Relaxed crystal structures

B6P (Cmcm), relaxed in r2SCAN:
{"group": "Cmcm", "cell": {"a": 5.989, "b": 8.626, "c": 9.478}, "sites": [["B", "8f", 0, 0.9655, 0.4127], ["B", "8f", 0, 0.7582, 0.3946], ["B", "16h", 0.2325, 0.8684, 0.342], ["B", "8g", 0.1518, 0.0397, 0.25], ["B", "8g", 0.1632, 0.6941, 0.25], ["P", "8f", 0, 0.3818, 0.4506]]}

B (C2/m), no spin, relaxed in r2SCAN:
{"group": "C2/m", "cell": {"a": 9.058, "b": 5.589, "c": 5.067, "beta": 114.61}, "sites": [["B", "4i", 0.987, 0, 0.3211], ["B", "8j", 0.8327, 0.1643, 0.0091], ["B", "4i", 0.824, 0, 0.7023], ["B", "8j", 0.054, 0.2574, 0.1938], ["B", "4i", 0.6371, 0, 0.4303], ["B", "4h", 0.5, 0.1539, 0.5]]}

B26P3 (P-1), relaxed in r2SCAN:
{"group": "P-1", "cell": {"a": 5.258, "b": 21.01, "c": 5.2, "alpha": 69.51, "beta": 69.49, "gamma": 67.98}, "sites": [["B", "2i", 0.1471, 0.0336, 0.0715], ["B", "2i", 0.8559, 0.0382, 0.9956], ["B", "2i", 0.5126, 0.0408, 0.4905], ["B", "2i", 0.7215, 0.0468, 0.6897], ["B", "2i", 0.3508, 0.0782, 0.7935], ["B", "2i", 0.8382, 0.0729, 0.3038], ["B", "2i", 0.8734, 0.1232, 0.5068], ["B", "2i", 0.2146, 0.1196, 0.4853], ["B", "2i", 0.5594, 0.1248, 0.8157], ["B", "2i", 0.5316, 0.1179, 0.1714], ["B", "2i", 0.5516, 0.2039, 0.506], ["B", "2i", 0.352, 0.1938, 0.3102], ["B", "2i", 0.7234, 0.1669, 0.2121], ["B", "2i", 0.2551, 0.1696, 0.6777], ["B", "2i", 0.8415, 0.3773, 0.5109], ["B", "2i", 0.1899, 0.3708, 0.4841], ["B", "2i", 0.5273, 0.3774, 0.8244], ["B", "2i", 0.5038, 0.3708, 0.1705], ["B", "2i", 0.518, 0.4563, 0.5124], ["B", "2i", 0.5154, 0.2916, 0.4816], ["B", "2i", 0.3235, 0.4451, 0.3144], ["B", "2i", 0.7073, 0.3029, 0.6814], ["B", "2i", 0.6937, 0.4204, 0.2151], ["B", "2i", 0.3375, 0.3278, 0.7791], ["B", "2i", 0.2277, 0.4203, 0.6828], ["B", "2i", 0.8037, 0.3279, 0.3122], ["P", "2i", 0.1225, 0.2723, 0.0901], ["P", "2i", 0.9366, 0.2241, 0.9022], ["P", "2i", 0.908, 0.4762, 0.9044]]}

B (C2), no spin, relaxed in r2SCAN:
{"group": "C2", "cell": {"a": 9.088, "b": 5.668, "c": 5.171, "beta": 115.07}, "sites": [["B", "4c", 0.9876, -0.0155, 0.3226], ["B", "4c", 0.8421, 0.1879, 0.023], ["B", "4c", 0.829, 0.8548, 0.004], ["B", "4c", 0.8229, 0, 0.7002], ["B", "4c", 0.0524, 0.2499, 0.2024], ["B", "4c", 0.0537, 0.7425, 0.1889], ["B", "4c", 0.6367, -0.0027, 0.4229], ["B", "4c", 0.4255, 0.932, 0.3049], ["B", "2b", 0, 0.6789, 0.5]]}

B (C2), no spin, relaxed in r2SCAN:
{"group": "C2", "cell": {"a": 8.599, "b": 5.727, "c": 5.108, "beta": 116.71}, "sites": [["B", "4c", 0.9912, -0.0064, 0.3213], ["B", "4c", 0.8327, 0.1593, 0.0091], ["B", "4c", 0.8263, 0.8369, 0.0003], ["B", "4c", 0.8083, 0, 0.7016], ["B", "4c", 0.0565, 0.2515, 0.2014], ["B", "4c", 0.0572, 0.7456, 0.1958], ["B", "4c", 0.5911, -0.0069, 0.415], ["B", "2b", 0, 0.7175, 0.5]]}

B29P (P1), no spin, relaxed in r2SCAN:
{"group": "P1", "cell": {"a": 5.184, "b": 5.176, "c": 10.346, "alpha": 69.44, "beta": 68.82, "gamma": 67.64}, "sites": [["B", "1a", 0.002, 0.015, 0.1607], ["B", "1a", 0.9855, 0.9842, 0.8449], ["B", "1a", 0.3274, 0.0008, 0.0092], ["B", "1a", 0.9926, 0.6684, 0.9974], ["B", "1a", 0.0095, 0.3283, 0.0056], ["B", "1a", 0.6654, 0.9822, 1.0026], ["B", "1a", 0.1891, 0.1753, 0.8618], ["B", "1a", 0.8077, 0.8006, 0.1511], ["B", "1a", 0.1992, 0.6898, 0.0992], ["B", "1a", 0.3081, 0.7947, 0.9058], ["B", "1a", 0.6884, 0.1923, 0.0997], ["B", "1a", 0.8009, 0.2972, 0.9114], ["B", "1a", 0.3914, 0.408, 0.2074], ["B", "1a", 0.5943, 0.6067, 0.2923], ["B", "1a", 0.7083, 0.299, 0.2452], ["B", "1a", 0.0043, 0.0277, 0.6557], ["B", "1a", 0.984, 1.0023, 0.3366], ["B", "1a", 0.3271, 0.0169, 0.4989], ["B", "1a", 0.9905, 0.6826, 0.4896], ["B", "1a", 0.0107, 0.3404, 0.4992], ["B", "1a", 0.6687, 0.9897, 0.4934], ["B", "1a", 0.1968, 0.1978, 0.3472], ["B", "1a", 0.8032, 0.8125, 0.6451], ["B", "1a", 0.1859, 0.7253, 0.5868], ["B", "1a", 0.3067, 0.8086, 0.3962], ["B", "1a", 0.6995, 0.1926, 0.5874], ["B", "1a", 0.8012, 0.3113, 0.4008], ["P", "1a", 0.3947, 0.4143, 0.7091], ["B", "1a", 0.6029, 0.6073, 0.7933], ["B", "1a", 0.7916, 0.3014, 0.7445]]}

B (R32), no spin, relaxed in r2SCAN:
{"group": "R32", "cell": {"a": 5.84, "c": 11.389}, "sites": [["B", "18f", 0.145, 0.9287, 0.8887], ["B", "18f", 0.1239, 0.7815, 0.0431], ["B", "9e", 0.174, 0, 0.5]]}

B6P (Cmce), relaxed in r2SCAN:
{"group": "Cmce", "cell": {"a": 5.987, "b": 10.55, "c": 8.105}, "sites": [["B", "8f", 0, 0.0997, 0.1603], ["B", "8f", 0, 0.1575, 0.9478], ["B", "16g", 0.2349, 0.08, 0.0347], ["B", "16g", 0.1559, 0.9532, 0.1701], ["P", "8f", 0, 0.1647, 0.3884]]}

B6P (Pmna), relaxed in r2SCAN:
{"group": "Pmna", "cell": {"a": 6.082, "b": 5.165, "c": 8.017}, "sites": [["B", "4h", 0, 0.1802, 0.1702], ["B", "4h", 0, 0.3364, 0.9775], ["B", "8i", 0.2282, 0.1534, 0.0396], ["B", "8i", 0.1517, 0.8771, 0.1706], ["P", "4h", 0, 0.3163, 0.4075]]}
